Relaxed point defects in ZnBeSiO4 (R-3)

Each is one defect in a periodic cell, named by the atoms that it adds and removes. Nearby atoms may have rearranged, and its site needn't be the most stable one. Unless it was free, the lattice is the bulk crystal's, which may come from another functional.

Be in place of one Si atom (Be13O48Si11Zn12, charge -2), loosely relaxed in r2SCAN:
84
Lattice="6.5467 3.7797 -5.8929 -6.5467 3.7797 -5.8929 0 7.5595 5.8929" pbc="T T T"
O -1.883 6.321 -9.337
O 2.007 6.562 -9.333
O -0.092 9.732 -9.286
Be -1.523 5.414 -8.078
Be 2.592 7.398 -8.096
Be -1.012 9.937 -8.105
Be 1.114 5.157 -6.685
O -2.018 6.164 -6.668
O 2.244 6.459 -6.653
Be -2.65 7.814 -6.669
Be 1.6 9.654 -6.739
O -0.184 10.01 -6.638
O 0.152 5.281 -5.442
O -2.03 8.544 -5.402
O 1.879 8.765 -5.4
O -1.963 3.792 -5.284
Si -1.475 5.355 -5.327
Si 2.669 7.345 -5.323
O 4.265 7.703 -5.28
Si -1.17 9.919 -5.326
O -2.289 11.126 -5.287
Zn -3.924 3.604 -5.085
Zn -1.608 12.932 -5.107
Zn 5.61 6.255 -5.014
O 4.317 4.701 -4.915
O -4.521 5.363 -4.884
O 0.335 12.737 -4.938
O -1.777 6.121 -3.938
O 2.23 6.628 -3.927
O -0.329 9.94 -3.934
Zn -2.833 7.77 -3.771
Zn 1.623 9.731 -3.769
O -0.188 2.461 -3.713
Zn 1.013 5.092 -3.719
O 4.467 9.917 -3.71
O -4.33 10.336 -3.712
O 2.291 3.615 -3.589
O 2.285 11.541 -3.558
Si 3.891 3.977 -3.532
Be -5.044 6.007 -3.49
O -4.644 7.608 -3.466
Si 1.172 12.747 -3.547
Si -1.156 2.367 -2.369
O -2.283 3.532 -2.362
Si 5.046 9.149 -2.361
Si -3.909 11.186 -2.367
O 4.61 7.576 -2.319
O -2.303 11.535 -2.338
O 4.288 4.843 -2.186
Zn -1.782 5.373 -2.156
Zn -1.112 10.013 -2.164
O 0.193 12.652 -2.211
O -4.379 5.168 -2.139
Zn 2.724 7.226 -2.149
O -2.207 8.423 -1.961
O 1.878 9.009 -1.973
O 0.256 5.194 -1.948
O -0.329 2.364 -0.983
O 4.584 9.869 -0.98
O -4.309 10.432 -0.99
Zn -5.426 8.804 -0.859
Zn 3.847 11.691 -0.793
Zn 1.619 2.17 -0.7
O 2.265 4.017 -0.664
O 1.955 11.313 -0.652
Si 1.129 5.186 -0.58
Si -2.631 7.725 -0.564
Si 1.473 9.753 -0.59
O -1.859 6.301 -0.461
O 1.976 6.581 -0.486
O -4.218 7.355 -0.545
O -0.149 9.802 -0.49
O 0.174 5.1 0.764
Be -1.526 5.368 0.771
Be 2.616 7.317 0.775
O -2.205 8.612 0.77
O 2.036 8.974 0.758
Be -1.117 9.966 0.769
Be 1.1 5.115 2.205
Be -2.627 7.794 2.169
Be 1.526 9.733 2.188
O 0.111 5.427 3.446
O -1.976 8.521 3.42
O 1.88 8.844 3.454

Be in place of one Si atom (Be13O48Si11Zn12, charge -1, atomic moments summing to 0.9 μB), loosely relaxed in r2SCAN:
84
Lattice="6.5467 3.7797 -5.8929 -6.5467 3.7797 -5.8929 0 7.5595 5.8929" pbc="T T T"
O -1.878 6.317 -9.329
O 1.997 6.572 -9.336
O -0.102 9.794 -9.286
Be -1.523 5.409 -8.074
Be 2.587 7.396 -8.088
Be -1.053 9.923 -8.067
Be 1.124 5.164 -6.674
O -2.033 6.157 -6.659
O 2.242 6.475 -6.654
Be -2.643 7.804 -6.66
Be 1.582 9.664 -6.735
O -0.197 9.998 -6.639
O 0.158 5.303 -5.427
O -2.035 8.541 -5.391
O 1.885 8.79 -5.404
O -1.956 3.795 -5.289
Si -1.463 5.357 -5.326
Si 2.666 7.367 -5.328
O 4.264 7.724 -5.288
Si -1.171 9.919 -5.316
O -2.291 11.122 -5.283
Zn -3.878 3.572 -5.073
Zn -1.623 12.925 -5.097
Zn 5.563 6.276 -5.026
O 4.34 4.696 -4.906
O -4.675 5.303 -4.893
O 0.319 12.731 -4.913
O -1.844 6.092 -3.941
O 2.239 6.646 -3.933
O -0.329 9.934 -3.929
Zn 1.621 9.738 -3.761
O -0.19 2.465 -3.712
Zn 1.052 5.098 -3.727
Zn -2.766 7.808 -3.73
O 4.499 9.921 -3.708
O -4.325 10.305 -3.707
O 2.3 3.611 -3.58
O -4.625 7.549 -3.59
O 2.288 11.546 -3.561
Si 3.899 3.97 -3.527
Be -5.057 5.968 -3.46
Si 1.171 12.745 -3.533
Si -1.168 2.373 -2.375
O -2.293 3.544 -2.367
Si 5.075 9.133 -2.371
Si -3.91 11.175 -2.364
O 4.614 7.564 -2.326
O -2.31 11.535 -2.335
O 4.305 4.836 -2.179
O -4.419 5.171 -2.152
Zn 2.718 7.245 -2.151
Zn -1.089 10.042 -2.156
O 0.196 12.652 -2.195
Zn -1.737 5.366 -2.148
O 0.275 5.188 -1.962
O -2.213 8.455 -1.96
O 1.894 9.024 -1.968
O -0.345 2.375 -0.983
O 4.642 9.859 -0.986
O -4.324 10.448 -0.973
Zn -5.454 8.84 -0.804
Zn 3.869 11.663 -0.791
Zn 1.586 2.178 -0.75
O 2.264 3.994 -0.646
Si 1.139 5.185 -0.591
O -4.232 7.373 -0.602
Si -2.641 7.736 -0.571
Si 1.484 9.759 -0.583
O 1.969 11.32 -0.631
O -1.863 6.315 -0.472
O 1.991 6.57 -0.491
O -0.139 9.804 -0.486
O 0.181 5.102 0.753
Be -1.526 5.388 0.766
Be 2.619 7.313 0.774
O -2.218 8.619 0.765
O 2.042 8.968 0.761
Be -1.109 9.959 0.769
Be 1.102 5.129 2.162
Be -2.623 7.795 2.173
Be 1.525 9.73 2.182
O 0.149 5.353 3.43
O -1.981 8.525 3.423
O 1.873 8.829 3.442

Si in place of one O atom (Be12O47Si13Zn12, charge +2), loosely relaxed in r2SCAN:
84
Lattice="6.5467 3.7797 -5.8929 -6.5467 3.7797 -5.8929 0 7.5595 5.8929" pbc="T T T"
O -0.024 9.5 -9.705
O -1.827 6.307 -9.336
O 2.04 6.582 -9.346
Be -1.492 5.385 -8.069
Be -1.116 9.876 -8.1
Be 2.662 7.268 -8.046
O -0.204 9.988 -6.751
Be -2.589 7.776 -6.668
Be 1.518 9.73 -6.696
Be 1.061 5.169 -6.634
O -2.082 6.125 -6.641
O 2.214 6.471 -6.645
Zn -4.586 5.836 -6.47
O 0.106 5.354 -5.371
O -1.979 8.524 -5.438
O 1.786 8.8 -5.419
Si -1.148 9.919 -5.366
O -2.287 11.098 -5.363
Si 6.174 4.527 -5.336
Si -1.511 5.349 -5.275
Si 2.581 7.385 -5.321
O 4.145 7.894 -5.321
O -2.024 3.802 -5.193
Zn -4.021 3.778 -5.082
Zn -1.584 12.858 -5.086
O 4.476 4.631 -4.958
O 0.343 12.653 -4.872
O -0.338 9.94 -3.965
O -1.984 6.092 -3.904
O 2.262 6.634 -3.923
Zn 1.078 5.072 -3.734
Si -4.841 5.867 -3.671
Zn -2.658 7.938 -3.734
Zn 1.591 9.749 -3.727
O 4.502 9.97 -3.691
O -4.282 10.271 -3.689
O -0.175 2.456 -3.573
O 2.337 3.597 -3.609
O -4.599 7.481 -3.628
Si 3.909 3.918 -3.528
O 2.311 11.541 -3.467
Si 1.194 12.741 -3.5
O 4.7 7.522 -2.525
Si 5.114 9.124 -2.399
O -2.271 11.539 -2.362
Si -3.861 11.161 -2.346
Si -1.133 2.323 -2.244
O -2.225 3.523 -2.166
O 4.357 4.825 -2.229
O -4.467 5.156 -2.227
Zn 2.752 7.299 -2.156
O 0.208 12.671 -2.165
Zn -1.629 5.375 -2.142
Zn -1.034 10.067 -2.144
O -2.272 8.555 -1.967
O 0.311 5.08 -1.948
O 1.862 9.028 -1.923
O 4.617 9.771 -1.001
O -4.249 10.449 -0.941
Zn 3.693 11.514 -0.914
O -0.368 2.145 -0.691
Zn -5.443 8.925 -0.746
O 2.312 3.94 -0.638
Si 1.212 5.156 -0.613
O -4.257 7.382 -0.632
Si -2.678 7.82 -0.586
O -1.857 6.412 -0.522
O 2.023 6.547 -0.513
Si 1.42 9.72 -0.515
O 1.881 11.303 -0.528
O -0.197 9.79 -0.417
O 0.252 5.054 0.757
Be -1.788 5.585 0.758
Be 2.63 7.307 0.765
O -2.262 8.636 0.796
O 2.009 8.925 0.812
Be -1.183 9.96 0.831
Zn -0.744 3.367 0.932
Be 1.178 5.189 2.204
Be -2.624 7.839 2.194
Be 1.522 9.696 2.242
O 0.19 5.338 3.428
O -1.953 8.5 3.491
O 1.9 8.821 3.525

Si in place of one O atom (Be12O47Si13Zn12, charge +4), loosely relaxed in r2SCAN:
84
Lattice="6.5467 3.7797 -5.8929 -6.5467 3.7797 -5.8929 0 7.5595 5.8929" pbc="T T T"
O -1.849 6.3 -9.284
O 1.801 6.776 -9.27
O 0.29 9.866 -9.151
O -2.146 8.6 -8.062
O 0.171 5.147 -7.981
Be -1.537 5.393 -8.018
Be 2.823 7.176 -7.879
O 2.093 8.701 -7.931
Be -1.114 9.847 -7.939
Be 1.127 5.192 -6.588
O -2.103 6.148 -6.647
O 2.353 6.439 -6.561
Be -2.629 7.781 -6.638
Be 1.39 9.516 -6.608
O -0.232 9.812 -6.594
O 0.138 5.429 -5.364
O -1.819 3.798 -5.321
Si -1.493 5.418 -5.303
Si 2.72 7.392 -5.252
O 4.32 7.756 -5.255
O -2.085 8.481 -5.322
O 1.951 8.836 -5.335
O -2.282 11.058 -5.335
Si -1.197 9.829 -5.241
Zn 5.553 6.306 -5.121
O -4.74 4.843 -5.025
Zn -1.742 12.822 -4.981
O 4.589 4.644 -4.883
O 0.265 12.837 -4.855
O -2.085 6.056 -3.946
O 2.324 6.637 -3.894
Zn -3.102 7.742 -3.856
O -0.311 9.935 -3.897
O -0.063 2.499 -3.73
Zn 1.115 5.119 -3.74
Zn 1.602 9.791 -3.681
O 4.599 9.935 -3.716
O 2.386 3.672 -3.604
Si 3.978 3.967 -3.523
Si -5.126 4.739 -3.494
O 2.225 11.664 -3.461
Si 1.053 12.783 -3.453
Si -5.142 7.489 -2.736
Si -1.058 2.348 -2.407
O -2.213 3.51 -2.377
Si 5.105 9.043 -2.447
Si -3.866 11.246 -2.429
O 4.7 7.491 -2.341
O -2.271 11.482 -2.345
Zn -1.635 5.4 -2.203
Zn 2.743 7.264 -2.161
O -2.389 8.462 -2.081
Zn -1.104 9.919 -2.132
O 0.286 5.178 -2.004
O 2.209 9.142 -1.961
O -4.559 7.318 -1.139
O -4.387 10.414 -1.125
O -0.257 2.299 -0.995
O 5.076 9.887 -1.033
Zn 3.947 11.722 -0.8
Zn 1.695 2.18 -0.74
Si 1.162 5.226 -0.659
Si -2.891 7.731 -0.744
O 2.255 4.01 -0.564
Si 1.636 9.816 -0.604
Zn -6.112 10.041 -0.577
O 2.053 11.394 -0.572
O -2.139 6.31 -0.546
O 1.991 6.617 -0.544
O 0 9.769 -0.532
O -2.7 8.593 0.635
Zn -3.525 10.533 0.631
O 0.144 5.279 0.661
Be -1.607 5.462 0.684
Be 2.651 7.385 0.67
O 2.224 9.037 0.733
Be -0.718 10.273 0.743
Be 0.866 5.83 1.908
O 2.112 6.703 2.094
Be -2.712 7.843 2.143
Be 1.662 9.794 2.17
O 0.289 5.035 3.219
O -1.93 8.529 3.35
O 1.957 8.903 3.436

Si in place of one O atom (Be12O47Si13Zn12, charge +6), loosely relaxed in r2SCAN:
84
Lattice="6.5467 3.7797 -5.8929 -6.5467 3.7797 -5.8929 0 7.5595 5.8929" pbc="T T T"
Si -0.457 7.471 -10.239
O -1.638 6.67 -9.342
O 2.194 6.659 -9.252
Be -1.512 5.485 -8.103
O 0.186 5.288 -8.017
Be 2.814 7.27 -7.941
Be -1.329 10.142 -7.688
O -2.229 6.163 -6.751
O 2.364 6.379 -6.584
Be -2.605 7.848 -6.618
O -0.192 9.984 -6.598
Be 0.986 5.267 -6.54
Be 1.526 9.613 -6.548
O -1.867 3.721 -5.451
Si -1.761 5.33 -5.398
O -0.125 5.579 -5.257
O -1.937 8.452 -5.296
O -2.287 11.031 -5.322
Si 2.787 7.241 -5.245
O 4.331 7.75 -5.21
O 1.87 8.59 -5.243
Si -1.119 9.875 -5.214
O 4.784 4.725 -4.879
O 0.314 13.573 -4.793
O -5.887 4.946 -4.22
O -2.948 5.709 -4.205
O 2.703 6.136 -3.934
O -0.263 10.059 -3.877
O -0.097 2.536 -3.784
Zn 0.769 4.741 -3.787
Zn -3.054 8.211 -3.754
Zn 1.671 9.811 -3.754
O 4.438 10.016 -3.664
O -4.237 10.091 -3.715
O 2.374 3.607 -3.565
Si 3.635 4.625 -3.565
O -4.861 7.329 -3.579
O 2.194 11.684 -3.63
Si -4.516 5.751 -3.504
Si 1.203 12.931 -3.404
O -2.275 11.592 -2.465
Si -1.036 2.367 -2.408
Si -3.85 11.099 -2.414
O -2.131 3.583 -2.289
O 4.595 7.671 -2.297
Si 5.021 9.273 -2.302
Zn 2.653 7.28 -2.16
O 4.313 5.048 -2.116
Zn -1.101 10.017 -2.136
O -4.355 5.113 -2.015
O 0.289 5.193 -1.984
Zn -1.649 5.373 -1.976
O -2.346 8.453 -1.993
O 2.073 9.119 -1.997
Zn 1.856 2.362 -1.234
O -0.097 2.314 -1.078
O -4.292 10.46 -0.988
O 4.663 10.021 -0.888
Zn 3.709 11.786 -0.912
Zn -5.489 8.899 -0.818
O 2.296 4.052 -0.554
Si 1.121 5.214 -0.591
Si -2.739 7.762 -0.578
Si 1.526 9.77 -0.625
O 1.914 6.615 -0.501
O -4.342 7.367 -0.504
O -0.082 9.628 -0.539
O 1.855 11.391 -0.498
O -1.914 6.378 -0.414
Zn -0.634 2.914 0.63
Be 2.636 7.186 0.749
O -2.31 8.706 0.735
O 2.215 8.994 0.702
Be -0.988 9.922 0.696
O 0.143 5.013 0.752
Be -1.609 5.488 0.849
Zn 4.35 9.143 0.816
Zn -3.543 10.46 0.779
Be 1.602 9.666 2.062
Be 0.963 5.082 2.197
Be -2.643 7.858 2.163
O 1.864 8.693 3.251
O -1.964 8.601 3.384
O 0.096 5.412 3.452

Si in place of one O atom (Be12O47Si13Zn12, charge -2), loosely relaxed in r2SCAN:
84
Lattice="6.5467 3.7797 -5.8929 -6.5467 3.7797 -5.8929 0 7.5595 5.8929" pbc="T T T"
O -1.859 6.39 -9.33
O 2.164 6.395 -9.28
O -0.284 10.171 -9.11
Be -1.49 5.438 -8.102
Be 2.581 7.34 -8.107
O 1.907 8.921 -8.018
Be -1.207 10.065 -7.936
Be 1.142 5.168 -6.669
O -1.981 6.185 -6.682
Be -2.674 7.805 -6.651
O 2.268 6.487 -6.639
Be 1.493 9.702 -6.647
O -0.236 10.006 -6.56
O -1.919 3.787 -5.363
O 0.173 5.313 -5.425
Si -1.449 5.355 -5.359
O -2.087 8.564 -5.379
O 1.902 8.788 -5.404
Si 2.686 7.36 -5.3
Zn -3.817 3.601 -5.238
Zn 5.623 6.204 -5.161
O 4.277 7.697 -5.209
Si -1.203 9.925 -5.245
O -2.267 11.167 -5.206
Si -5.896 4.406 -5.094
Zn -1.534 12.982 -5.075
O 0.356 12.513 -4.852
O 4.104 4.849 -4.841
O -1.873 6.066 -3.975
O 2.164 6.684 -3.921
O -0.355 9.828 -3.872
O -0.222 2.488 -3.801
O -4.284 10.215 -3.759
Zn 1.082 5.054 -3.746
Zn -2.767 7.793 -3.738
Zn 1.591 9.688 -3.748
O 4.555 9.94 -3.667
O -4.624 7.43 -3.613
O 2.267 3.552 -3.514
Si 3.847 4.007 -3.493
Si -5.306 5.876 -3.499
O 2.342 11.441 -3.518
Si 1.241 12.66 -3.499
Si -1.209 2.525 -2.465
O -2.361 3.688 -2.467
Si -3.857 11.117 -2.437
O -2.27 11.571 -2.415
Si 5.073 9.168 -2.302
O 0.226 12.641 -2.181
O 4.252 4.874 -2.143
Zn -1.585 5.422 -2.148
Zn 2.609 7.236 -2.141
O 4.48 7.663 -2.132
Zn -1.156 10.01 -2.127
O 0.363 5.396 -1.982
O -2.122 8.306 -1.973
O 1.885 9.032 -1.956
O -0.325 2.879 -1.2
O -4.01 10.175 -1.145
O 4.684 9.958 -0.937
Zn 1.5 2.1 -0.737
O 2.25 3.943 -0.659
Zn -5.432 8.936 -0.734
Zn 3.906 11.744 -0.745
Si 1.163 5.16 -0.582
O -4.251 7.358 -0.619
Si -2.655 7.687 -0.567
Si 1.488 9.774 -0.581
O 1.985 11.328 -0.614
O 2.056 6.523 -0.455
O -0.136 9.797 -0.515
O -1.91 6.246 -0.434
O 2.025 8.954 0.746
Be -1.108 9.929 0.72
O 0.197 5.099 0.761
Be -1.51 5.353 0.809
Be 2.647 7.297 0.77
O -2.202 8.58 0.754
Be 1.09 5.066 2.185
Be -2.583 7.798 2.209
Be 1.495 9.674 2.177
O 1.826 8.708 3.375
O 0.15 5.316 3.473
O -1.963 8.63 3.451

Si in place of one O atom (Be12O47Si13Zn12, charge -4), loosely relaxed in r2SCAN:
84
Lattice="6.5467 3.7797 -5.8929 -6.5467 3.7797 -5.8929 0 7.5595 5.8929" pbc="T T T"
O -1.877 6.404 -9.406
O 1.986 6.52 -9.35
O -0.156 9.712 -9.253
Be -1.481 5.495 -8.15
Be 2.559 7.337 -8.089
Be -1.097 9.932 -8.024
O 1.791 8.835 -7.813
Be 1.13 5.013 -6.829
O -1.744 6.299 -6.809
O 2.287 6.415 -6.661
Be -2.633 7.771 -6.632
O -0.25 9.986 -6.552
Be 1.482 9.609 -6.473
O 0.193 4.958 -5.692
O -1.852 3.687 -5.468
Si -1.43 5.346 -5.412
Si 2.668 7.27 -5.294
O 4.243 7.733 -5.259
O -2.107 8.531 -5.312
O 1.781 8.638 -5.267
O -2.328 11.124 -5.271
Zn -3.836 3.512 -5.174
Si -1.247 9.887 -5.232
Zn 5.633 6.314 -5.074
O 0.342 12.721 -5.058
Zn -1.611 12.924 -5.113
O 4.334 4.777 -4.928
Si -3.83 5.739 -4.87
O -0.91 6.155 -4.072
O 2.307 6.486 -3.923
O -0.375 9.962 -3.867
Zn 0.82 5.143 -3.788
O -0.217 2.486 -3.743
O 2.263 3.653 -3.666
Zn 1.584 9.716 -3.697
O 4.347 9.909 -3.683
O -4.365 10.313 -3.734
Si 1.156 12.718 -3.655
Si 3.846 4.041 -3.562
O 2.255 11.518 -3.61
Zn -2.609 7.435 -3.528
Si -5.048 6.123 -3.19
O -4.993 7.746 -2.831
Si -1.242 2.449 -2.444
O -2.356 3.623 -2.403
Si -3.944 11.203 -2.401
O -2.361 11.639 -2.407
O 0.173 12.584 -2.352
Zn -1.851 5.592 -2.266
O 4.653 7.604 -2.287
Si 4.972 9.215 -2.328
O 4.278 4.907 -2.211
Zn 2.753 7.089 -2.146
Zn -1.166 10.148 -2.06
O 1.946 8.888 -2.002
O 0.179 5.117 -1.887
O -2.326 8.646 -1.824
O -4.327 10.383 -1.069
O -0.438 2.403 -1.049
Zn -5.347 8.704 -0.994
O 4.465 9.871 -0.94
Zn 1.477 2.128 -0.814
O 2.292 4.089 -0.845
O 2.029 11.222 -0.837
Zn 3.883 11.749 -0.796
Si 1.113 5.16 -0.589
Si 1.54 9.682 -0.649
O 1.906 6.595 -0.471
Si -2.599 7.693 -0.544
O -0.07 9.658 -0.528
O -4.172 7.214 -0.377
O -1.636 6.417 -0.31
O 2.078 8.971 0.738
Be -1.069 9.918 0.705
O 0.239 5.001 0.841
Be -1.525 5.39 0.816
Be 2.58 7.309 0.773
O -2.234 8.632 0.805
Be -2.67 7.816 2.145
Be 1.504 9.773 2.129
Be 1.009 5.272 2.299
O 1.791 8.821 3.339
O -2.042 8.578 3.385
O -0.006 5.738 3.461

Si in place of one O atom (Be12O47Si13Zn12, charge +3, atomic moments summing to 0.6 μB), loosely relaxed in r2SCAN:
84
Lattice="6.5467 3.7797 -5.8929 -6.5467 3.7797 -5.8929 0 7.5595 5.8929" pbc="T T T"
Si 1.064 8.325 -9.383
O -1.854 6.312 -9.298
O 2.013 6.574 -9.312
O 0.214 10.064 -9.131
Be -1.499 5.408 -8.039
Be 2.801 7.169 -7.955
O 1.926 8.601 -8.001
Be -1.105 9.912 -7.954
O -2.064 6.173 -6.665
Be -2.639 7.794 -6.656
Be 1.36 9.441 -6.681
Be 1.15 5.189 -6.613
O 2.397 6.407 -6.582
O -0.251 9.807 -6.588
O 0.164 5.428 -5.383
O 1.949 8.793 -5.393
O -1.81 3.827 -5.319
Si -1.467 5.443 -5.316
Si 2.748 7.369 -5.281
O -2.129 8.502 -5.333
O -2.269 11.082 -5.31
O 4.34 7.758 -5.234
Si -1.211 9.828 -5.242
Zn 5.612 6.328 -5.06
O -4.827 4.792 -4.96
Zn -1.683 12.837 -4.987
O 4.545 4.698 -4.894
O 0.312 12.78 -4.866
O -2.028 6.107 -3.961
O 2.326 6.65 -3.905
Zn -3.141 7.741 -3.868
O -0.333 9.885 -3.889
O -0.063 2.518 -3.714
Zn 1.123 5.125 -3.744
Zn 1.582 9.695 -3.723
O 2.393 3.68 -3.607
Si 3.988 3.99 -3.531
O 2.236 11.517 -3.478
Si 1.131 12.704 -3.473
Si -5.176 7.489 -2.76
Si -1.07 2.376 -2.393
O -2.196 3.561 -2.356
Si 5.143 9.094 -2.422
Si -3.849 11.266 -2.408
O 4.684 7.562 -2.277
O -2.25 11.499 -2.346
O 4.377 4.865 -2.18
Zn -1.633 5.435 -2.21
Zn 2.752 7.259 -2.163
O -2.391 8.445 -2.08
Zn -1.122 9.906 -2.117
O 0.209 12.689 -2.119
O 0.299 5.208 -2.003
O 2.149 9.104 -1.959
O -4.558 7.266 -1.178
O -4.344 10.43 -1.1
O -0.273 2.306 -0.98
O 5.104 9.951 -1.011
Zn 3.935 11.764 -0.804
Zn 1.677 2.132 -0.663
Si 1.176 5.221 -0.656
Si -2.917 7.715 -0.749
O 2.242 3.98 -0.586
Si 1.622 9.807 -0.602
O 2.053 11.379 -0.584
O -2.14 6.302 -0.54
O 2.031 6.596 -0.531
O -0.014 9.782 -0.513
Zn -6.078 10.111 -0.517
O -2.718 8.57 0.629
O 0.162 5.294 0.669
Be -1.595 5.466 0.694
Be 2.666 7.397 0.682
O 2.206 9.038 0.741
Zn -3.527 10.581 0.707
Be -0.715 10.304 0.758
Be 0.899 5.838 1.923
O 2.133 6.731 2.106
Be -2.711 7.818 2.129
O -1.922 6.177 2.186
Be 1.668 9.805 2.192
O 0.307 5.109 3.245
O -1.957 8.567 3.336
O 1.966 8.921 3.468

Si in place of one O atom (Be12O47Si13Zn12, charge +1, atomic moments summing to 0.6 μB), loosely relaxed in r2SCAN:
84
Lattice="6.5467 3.7797 -5.8929 -6.5467 3.7797 -5.8929 0 7.5595 5.8929" pbc="T T T"
O -0.007 9.48 -9.635
O -1.816 6.325 -9.343
O 2.016 6.594 -9.341
Be -1.483 5.407 -8.073
Be -1.069 9.852 -8.111
Be 2.624 7.29 -8.029
O 2.038 8.921 -7.955
Be 1.094 5.137 -6.651
O -2.004 6.159 -6.651
Be -2.595 7.762 -6.674
O -0.212 9.992 -6.716
O 2.224 6.457 -6.628
Be 1.508 9.72 -6.627
Zn -4.791 5.816 -6.531
Si 6.261 4.509 -5.402
O 0.149 5.292 -5.393
O -2.031 8.554 -5.438
O 1.776 8.778 -5.354
Si -1.178 9.934 -5.356
O -2.294 11.134 -5.357
Si -1.467 5.367 -5.292
Si 2.59 7.372 -5.305
O 4.153 7.881 -5.322
O -2.026 3.836 -5.21
Zn -1.563 12.904 -5.104
Zn -4.036 3.942 -5.046
O 4.494 4.686 -4.94
O 0.346 12.634 -4.881
O -0.365 9.935 -3.955
O -1.831 6.149 -3.909
O 2.284 6.598 -3.914
Zn 1.071 5.054 -3.726
Zn -2.676 7.918 -3.738
Zn 1.568 9.76 -3.702
O 4.516 9.962 -3.704
O -4.27 10.252 -3.691
O -0.202 2.487 -3.604
O 2.35 3.594 -3.639
Si -4.799 5.817 -3.56
O -4.592 7.46 -3.571
Si 3.924 3.94 -3.54
O 2.306 11.539 -3.495
Si 1.198 12.748 -3.512
O 4.719 7.51 -2.54
Si 5.118 9.117 -2.409
Si -3.869 11.17 -2.351
O -2.282 11.565 -2.369
Si -1.191 2.353 -2.29
O -2.271 3.562 -2.227
O 4.353 4.833 -2.222
Zn 2.769 7.264 -2.15
O 0.217 12.657 -2.175
Zn -1.624 5.385 -2.146
Zn -1.077 10.075 -2.145
O -2.276 8.539 -1.962
O 0.313 5.059 -1.94
O 1.841 8.982 -1.936
O 4.579 9.749 -1.025
O -4.223 10.459 -0.938
Zn 3.769 11.544 -0.855
O -0.477 2.208 -0.756
O 2.308 3.901 -0.657
Zn -5.412 8.952 -0.744
Si 1.215 5.117 -0.601
O -4.254 7.383 -0.585
Si -2.676 7.815 -0.574
O 1.927 11.28 -0.582
O -1.846 6.408 -0.521
O 2.027 6.513 -0.507
Si 1.422 9.716 -0.544
O -0.195 9.824 -0.438
Be -1.763 5.562 0.749
O 0.257 5.011 0.771
Be 2.625 7.299 0.764
O -2.244 8.641 0.79
O 1.989 8.916 0.784
Be -1.189 9.994 0.813
Zn -0.757 3.3 0.981
Be 1.191 5.155 2.22
Be -2.633 7.835 2.182
Be 1.512 9.7 2.203
O 0.193 5.345 3.44
O 1.865 8.804 3.45
O -1.996 8.517 3.465

Si in place of one O atom (Be12O47Si13Zn12, charge +5, atomic moments summing to 0.6 μB), loosely relaxed in r2SCAN:
84
Lattice="6.5467 3.7797 -5.8929 -6.5467 3.7797 -5.8929 0 7.5595 5.8929" pbc="T T T"
Si -0.408 7.675 -10.453
O 1.932 6.635 -9.354
O -1.529 6.809 -9.403
Be -1.482 5.524 -8.116
O 0.158 5.175 -8.003
Be 2.664 7.248 -8.041
Be -1.321 10.122 -7.692
O -2.189 6.187 -6.781
Be 0.975 5.225 -6.551
O 2.301 6.398 -6.63
Be -2.611 7.832 -6.588
Be 1.548 9.622 -6.575
O -0.175 9.968 -6.611
O -1.907 3.713 -5.482
Si -1.777 5.324 -5.421
O -0.139 5.551 -5.254
Si 2.749 7.245 -5.279
O 4.295 7.788 -5.305
O -1.907 8.427 -5.284
O 1.849 8.608 -5.283
O -2.271 10.989 -5.346
Si -1.089 9.85 -5.22
Zn -1.824 12.822 -5.095
O 4.696 4.874 -4.886
O 0.217 12.849 -4.829
O -3.006 5.722 -4.302
O -5.941 5.272 -4.221
O 2.609 6.207 -3.943
O -0.254 10.003 -3.864
O -0.118 2.52 -3.786
Zn 0.877 4.911 -3.759
Zn -2.974 8.313 -3.703
Zn 1.69 9.759 -3.739
O 4.465 9.993 -3.666
O -4.234 10.152 -3.714
O 2.386 3.599 -3.528
Si 3.747 4.468 -3.524
Si -4.488 5.876 -3.522
O -4.74 7.468 -3.491
O 2.269 11.606 -3.499
Si 1.121 12.746 -3.454
O -2.295 11.653 -2.504
Si -1.082 2.369 -2.437
O -2.253 3.536 -2.438
Si -3.867 11.135 -2.398
O 4.633 7.647 -2.342
Si 5.046 9.256 -2.303
Zn 2.673 7.261 -2.184
O 4.286 5.049 -2.079
O -4.365 5.123 -2.075
Zn -1.078 10.116 -2.11
O 2.066 9.085 -1.974
O 0.28 5.164 -1.941
O -2.294 8.527 -1.945
Zn -1.672 5.208 -1.838
Zn 1.747 2.407 -1.22
O -0.196 2.439 -1.078
O -4.292 10.442 -0.993
O 4.61 9.972 -0.905
Zn 3.722 11.763 -0.873
Zn -5.504 8.848 -0.745
Si 1.13 5.223 -0.557
Si -2.697 7.777 -0.569
Si 1.545 9.75 -0.595
O 2.292 4.044 -0.506
O 1.932 6.616 -0.5
O -4.28 7.333 -0.525
O -0.073 9.651 -0.527
O 1.87 11.375 -0.465
O -1.837 6.41 -0.414
Zn -0.655 2.962 0.715
Be 2.646 7.261 0.739
O 2.202 8.969 0.73
Be -0.988 9.942 0.703
O 0.157 5.027 0.795
O -2.316 8.705 0.77
Zn -3.586 10.449 0.792
Be -1.592 5.506 0.855
Be 1.588 9.665 2.069
Be 1.014 5.143 2.242
Be -2.633 7.829 2.201
O 1.816 8.716 3.299
O -1.938 8.558 3.418
O 0.121 5.429 3.489
